Relaxed surfaces of AgCd2InSe4 (I-42m)

Miller indices refer to the conventional cell with roughly a = 6.2 Å, c = 12.2 Å. A slab's termination, or an adsorbate's site, needn't be the most stable one. Unless it was free, the lattice is the bulk crystal's, which may come from another functional.

A (110) slab (3 Ag, 6 Cd, 3 In and 12 Se atoms), relaxed in r2SCAN+rVV10 with the first 8 atoms held:
24
Lattice="7.387 0 0 -2.3243 7.0118 0 0 0 25.2382" pbc="T T F"
Se 6.192 0.863 11.524
Cd 3.693 0 11.552
Cd -1.162 3.506 11.552
Se 1.336 4.369 11.579
Ag 0 0 13.714
Se 2.477 0.912 13.714
In 2.531 3.506 13.714
Se 4.976 4.373 13.714
Se 1.369 4.345 6.771
Se 6.261 0.813 7.243
Cd -0.737 3.363 7.801
Cd 1.639 6.653 7.801
Ag 2.225 3.727 9.137
Se 2.436 0.986 9.434
Se 4.893 4.389 9.434
In -2.287 6.985 9.39
Se 1.283 4.407 15.796
Se 6.142 0.899 15.866
Cd 3.633 0.052 15.962
Cd 6.156 3.547 15.962
Ag 2.923 3.223 17.43
In -1.98 6.763 17.492
Se 2.52 0.796 18.222
Se 5.1 4.37 18.222

A (101) slab (6 Ag, 12 Cd, 6 In and 24 Se atoms), relaxed in r2SCAN+rVV10:
48
Lattice="6.1153 0 0 0 13.4488 0 0 0 30.7397" pbc="T T F"
Se 4.756 4.794 7.694
Se 1.754 11.299 7.769
Ag 0.02 12.942 8.333
Cd 3.251 3.366 9.049
Se 1.644 7.278 9.072
Cd 0.388 9.53 9.119
Se 4.301 0.812 9.316
In 6.039 5.467 9.76
In 2.989 12.09 9.901
Se 4.468 10.052 10.627
Se 1.313 3.391 10.686
Cd 2.99 7.879 11.24
Cd 6.047 1.201 11.298
Se 4.639 5.964 11.918
Se 1.497 12.644 11.963
Ag 3.039 3.978 12.591
Ag 6.054 10.609 12.658
Se 1.542 8.633 13.33
Se 4.569 1.949 13.37
Cd 6.111 6.6 14.01
Cd 3.026 13.356 14.013
Se 1.511 4.546 14.699
Se 4.524 11.285 14.697
In 6.095 2.568 15.383
In 3.038 9.264 15.357
Se 1.467 0.546 16.043
Se 4.569 7.285 16.041
Cd 3.053 5.231 16.729
Cd 6.084 11.924 16.727
Se 4.6 3.198 17.41
Se 1.511 9.882 17.37
Ag 2.997 1.222 18.082
Ag 6.097 7.854 18.149
Se 1.581 5.867 18.822
Se 4.555 12.636 18.777
Cd 2.989 10.63 19.442
Cd 6.048 3.952 19.5
Se 1.41 1.779 20.112
Se 4.371 8.44 20.054
In 6.047 13.19 20.838
In 2.981 6.364 20.98
Se 1.244 11.019 21.424
Cd 3.445 2.301 21.621
Se 4.702 4.554 21.667
Cd 0.193 8.465 21.69
Ag 3.077 12.338 22.406
Se 4.812 0.532 22.971
Se 1.698 7.037 23.046

A (102) slab (5 Ag, 10 Cd, 5 In and 20 Se atoms), relaxed in r2SCAN+rVV10:
40
Lattice="6.1153 0 0 0 17.1191 0 0 0 23.0179" pbc="T T F"
Se 4.695 8.567 6.898
Se 4.481 12.782 6.869
Se 4.673 4.06 7.086
Se 4.552 16.915 7.254
Ag 3.63 6.379 7.646
Cd 3.373 10.559 7.736
Cd 3.366 2.034 7.943
In 3.387 14.752 7.95
Se 1.44 6.329 9.138
In 6.022 4.248 9.248
Cd 5.946 8.465 9.156
Ag 5.659 12.693 9.199
Se 1.369 10.674 9.392
Cd 6.097 16.963 9.422
Se 1.363 2.07 9.542
Se 1.398 14.719 9.532
Cd 2.929 6.364 11.275
Se 4.55 4.248 11.424
Se 4.483 8.505 11.447
Ag 3.188 2.006 11.509
In 2.863 10.565 11.509
Se 4.483 12.626 11.571
Se 4.55 16.883 11.594
Cd 2.929 14.767 11.743
Se 1.363 1.942 13.476
Se 1.398 6.411 13.486
Cd 6.097 4.168 13.596
Se 1.369 10.457 13.626
Ag 5.659 8.438 13.819
In 6.022 16.883 13.77
Cd 5.946 12.666 13.862
Se 1.44 14.802 13.88
Cd 3.366 1.978 15.075
In 3.387 6.379 15.068
Cd 3.373 10.572 15.282
Ag 3.63 14.752 15.372
Se 4.552 4.216 15.764
Se 4.673 17.071 15.932
Se 4.481 8.349 16.149
Se 4.695 12.564 16.12

A (001) slab (3 Ag, 6 Cd, 3 In and 12 Se atoms), relaxed in r2SCAN+rVV10:
24
Lattice="6.1153 0 0 0 6.1153 0 0 0 32.3671" pbc="T T F"
Se 1.643 1.226 8.633
Cd 0 3.058 8.596
Se 4.472 4.889 8.633
Ag 3.058 3.058 9.97
In 0 0 10.258
Se 4.593 1.576 11.657
Se 1.523 4.539 11.657
Cd 3.058 0 13.138
Cd 0 3.058 13.235
Se 1.562 1.53 14.709
Se 4.554 4.586 14.709
Ag 0 0 16.184
In 3.058 3.058 16.184
Se 4.554 1.53 17.658
Se 1.562 4.586 17.658
Cd 0 3.058 19.132
Cd 3.058 0 19.229
Se 1.523 1.576 20.71
Se 4.593 4.539 20.71
In 0 0 22.109
Ag 3.058 3.058 22.397
Se 4.472 1.226 23.734
Se 1.643 4.889 23.734
Cd 0 3.058 23.772
